Relaxed structures from a DFT study of gaseous BiCl2; name: bismuth dichloride

They can include metastable forms and fragments. An ion may have rearranged or come apart. Learned potentials proposed many of the starting structures.

The neutral form of BiCl2 (1 Bi and 2 Cl atoms, doublet), relaxed in ωB97X-D3(BJ):
3
pbc="F F F"
Bi 0.334 0.849 -0.527
Cl 1.522 -1.112 0.227
Cl -1.857 0.263 0.299

The cation of BiCl2 (1 Bi and 2 Cl atoms, charge +1, singlet), relaxed in ωB97X-D3(BJ):
3
pbc="F F F"
Bi 0.342 0.841 -0.445
Cl 1.456 -1.094 0.203
Cl -1.799 0.253 0.242

The anion of BiCl2 (1 Bi and 2 Cl atoms, charge -1, triplet), relaxed in ωB97X-D3(BJ):
3
pbc="F F F"
Bi 0 -0.001 -0.001
Cl 2.507 -0.962 -0.064
Cl -2.507 0.963 0.065
